Relaxed crystal structures

BiAsO4 (P21/m), relaxed in PBEsol:
{"group": "P2_1/m", "cell": {"a": 5.045, "b": 7.289, "c": 4.822, "beta": 96.91}, "sites": [["Bi", "2e", 0.1283, 0.25, 0.1427], ["As", "2e", 0.62, 0.25, 0.6779], ["O", "2e", 0.2947, 0.25, 0.7424], ["O", "2e", 0.5975, 0.25, 0.3256], ["O", "4f", 0.8047, 0.0726, 0.8293]]}

BiVO4 (P21/m), relaxed in r2SCAN:
{"group": "P2_1/m", "cell": {"a": 5.204, "b": 7.264, "c": 4.837, "beta": 98.77}, "sites": [["Bi", "2e", 0.1291, 0.25, 0.1411], ["V", "2e", 0.6002, 0.25, 0.688], ["O", "2e", 0.2822, 0.25, 0.7564], ["O", "2e", 0.5631, 0.25, 0.3341], ["O", "4f", 0.7819, 0.0675, 0.829]]}

BiVO4 (P-43m), relaxed in r2SCAN:
{"group": "P-43m", "cell": {"a": 7.433}, "sites": [["Bi", "4e", 0.2185, 0.2185, 0.2185], ["V", "4e", 0.7236, 0.7236, 0.7236], ["O", "4e", 0.8539, 0.8539, 0.8539], ["O", "12i", 0.2229, 0.2229, 0.5056]]}

Bi2GeMoO8 (P21/m), relaxed in r2SCAN:
{"group": "P2_1/m", "cell": {"a": 10.733, "b": 7.403, "c": 4.809, "beta": 96.19}, "sites": [["Bi", "2e", 0.0916, 0.25, 0.1616], ["Bi", "2e", 0.5283, 0.25, 0.1251], ["Ge", "2e", 0.3075, 0.25, 0.6886], ["Mo", "2e", 0.7986, 0.25, 0.6895], ["O", "2e", 0.1498, 0.25, 0.7566], ["O", "2e", 0.2883, 0.25, 0.3211], ["O", "4f", 0.4029, 0.0736, 0.8377], ["O", "2e", 0.6393, 0.25, 0.7668], ["O", "2e", 0.7889, 0.25, 0.3282], ["O", "4f", 0.8873, 0.061, 0.8226]]}

Bi2CrSiO8 (P21/m), relaxed in r2SCAN:
{"group": "P2_1/m", "cell": {"a": 10.094, "b": 7.25, "c": 4.775, "beta": 96.46}, "sites": [["Bi", "2e", 0.0911, 0.25, 0.1518], ["Bi", "2e", 0.5308, 0.25, 0.1384], ["Si", "2e", 0.3124, 0.25, 0.6827], ["Cr", "2e", 0.8043, 0.25, 0.6886], ["O", "2e", 0.157, 0.25, 0.7477], ["O", "2e", 0.3013, 0.25, 0.3381], ["O", "4f", 0.3995, 0.0775, 0.8275], ["O", "2e", 0.6475, 0.25, 0.755], ["O", "2e", 0.802, 0.25, 0.3524], ["O", "4f", 0.8874, 0.0696, 0.8291]]}

Bi2CrGeO8 (P21/m), relaxed in r2SCAN:
{"group": "P2_1/m", "cell": {"a": 10.284, "b": 7.268, "c": 4.853, "beta": 96.27}, "sites": [["Bi", "2e", 0.0847, 0.25, 0.1463], ["Bi", "2e", 0.5293, 0.25, 0.1348], ["Ge", "2e", 0.3067, 0.25, 0.6761], ["Cr", "2e", 0.8029, 0.25, 0.7028], ["O", "2e", 0.1425, 0.25, 0.7422], ["O", "2e", 0.2925, 0.25, 0.3124], ["O", "4f", 0.4038, 0.0717, 0.8324], ["O", "2e", 0.6493, 0.25, 0.7722], ["O", "2e", 0.7997, 0.25, 0.3721], ["O", "4f", 0.8848, 0.0698, 0.8406]]}

Bi3GeVMoO12 (P21/m), relaxed in r2SCAN:
{"group": "P2_1/m", "cell": {"a": 15.897, "b": 7.344, "c": 4.835, "beta": 96.89}, "sites": [["Bi", "2e", 0.7219, 0.25, 0.1354], ["Bi", "2e", 0.0148, 0.25, 0.128], ["Bi", "2e", 0.3873, 0.25, 0.1681], ["Ge", "2e", 0.8697, 0.25, 0.6745], ["Mo", "2e", 0.1986, 0.25, 0.6997], ["V", "2e", 0.5365, 0.25, 0.6921], ["O", "2e", 0.7634, 0.25, 0.7383], ["O", "2e", 0.8583, 0.25, 0.3092], ["O", "4f", 0.9336, 0.0723, 0.8313], ["O", "2e", 0.0913, 0.25, 0.7704], ["O", "2e", 0.1953, 0.25, 0.3409], ["O", "4f", 0.2597, 0.0627, 0.8424], ["O", "2e", 0.4319, 0.25, 0.7709], ["O", "2e", 0.5215, 0.25, 0.3346], ["O", "4f", 0.5932, 0.0659, 0.8166]]}

Bi3CrGeVO12 (P21/m), relaxed in r2SCAN:
{"group": "P2_1/m", "cell": {"a": 15.458, "b": 7.273, "c": 4.865, "beta": 97.11}, "sites": [["Bi", "2e", 0.7228, 0.25, 0.1196], ["Bi", "2e", 0.0169, 0.25, 0.1354], ["Bi", "2e", 0.3807, 0.25, 0.1662], ["Ge", "2e", 0.8724, 0.25, 0.6619], ["Cr", "2e", 0.2004, 0.25, 0.709], ["V", "2e", 0.5353, 0.25, 0.6937], ["O", "2e", 0.763, 0.25, 0.7221], ["O", "2e", 0.8643, 0.25, 0.2991], ["O", "4f", 0.9363, 0.0716, 0.8251], ["O", "2e", 0.0983, 0.25, 0.7707], ["O", "2e", 0.2003, 0.25, 0.3793], ["O", "4f", 0.2552, 0.0708, 0.8525], ["O", "2e", 0.4286, 0.25, 0.7732], ["O", "2e", 0.5208, 0.25, 0.34], ["O", "4f", 0.595, 0.0661, 0.8232]]}

BiVO4 (P3221), relaxed in r2SCAN:
{"group": "P3_221", "cell": {"a": 7.357, "c": 6.785}, "sites": [["Bi", "3a", 0.494, 0, "2/3"], ["V", "3b", 0.4401, 0, "1/6"], ["O", "6c", 0.3994, 0.1798, 1.046], ["O", "6c", 0.5069, 0.8814, 0.9865]]}

BiVO4 (P3212), relaxed in r2SCAN:
{"group": "P3_212", "cell": {"a": 7.246, "c": 6.831}, "sites": [["Bi", "3a", 0.4859, 0.5141, "2/3"], ["V", "3b", 0.5139, 0.4861, "1/6"], ["O", "6c", 0.4304, 0.1726, 0.7058], ["O", "6c", 0.5408, 0.8694, 0.6602]]}

BiVO4 (P213), relaxed in r2SCAN:
{"group": "P2_13", "cell": {"a": 7.006}, "sites": [["Bi", "4a", 0.8411, 0.8411, 0.8411], ["V", "4a", 0.1734, 0.1734, 0.1734], ["O", "4a", 0.3151, 0.3151, 0.3151], ["O", "12b", 0.8608, 0.7876, 0.5381]]}

BiVO4 (P21/c), relaxed in r2SCAN:
{"group": "P2_1/a", "cell": {"a": 7.213, "b": 6.915, "c": 7.313, "beta": 102.75}, "sites": [["Bi", "4e", 0.8169, 0.124, 0.8178], ["V", "4e", 0.6959, 0.0868, 0.2885], ["O", "4e", 0.8574, 0.948, 0.2076], ["O", "4e", 0.7677, 0.1311, 0.5228], ["O", "4e", 0.6619, 0.2971, 0.1647], ["O", "4e", 0.4979, 0.9429, 0.2342]]}

BiVO4 (P3221), relaxed in PBEsol:
{"group": "P3_221", "cell": {"a": 7.313, "c": 6.744}, "sites": [["Bi", "3a", 0.4909, 0, "2/3"], ["V", "3b", 0.4426, 0, "1/6"], ["O", "6c", 0.3992, 0.1777, 0.0435], ["O", "6c", 0.5084, 0.8779, 0.9861]]}

BiVO4 (I41/acd), relaxed in r2SCAN:
{"group": "I4_1/acd", "origin": 2, "cell": {"a": 14.519, "c": 6.47}, "sites": [["Bi", "16f", 0.1285, 0.3785, 0.125], ["V", "16f", 0.3711, 0.6211, 0.125], ["O", "32g", 0.2174, 0.3827, 0.8059], ["O", "32g", 0.0335, 0.3824, 0.7736]]}

BiVO4 (I41/acd), relaxed in PBEsol:
{"group": "I4_1/acd", "origin": 2, "cell": {"a": 14.491, "c": 6.405}, "sites": [["Bi", "16f", 0.1268, 0.3768, 0.125], ["V", "16f", 0.3715, 0.6215, 0.125], ["O", "32g", 0.0329, 0.1187, 0.2778], ["O", "32g", 0.1317, 0.0324, 0.9455]]}
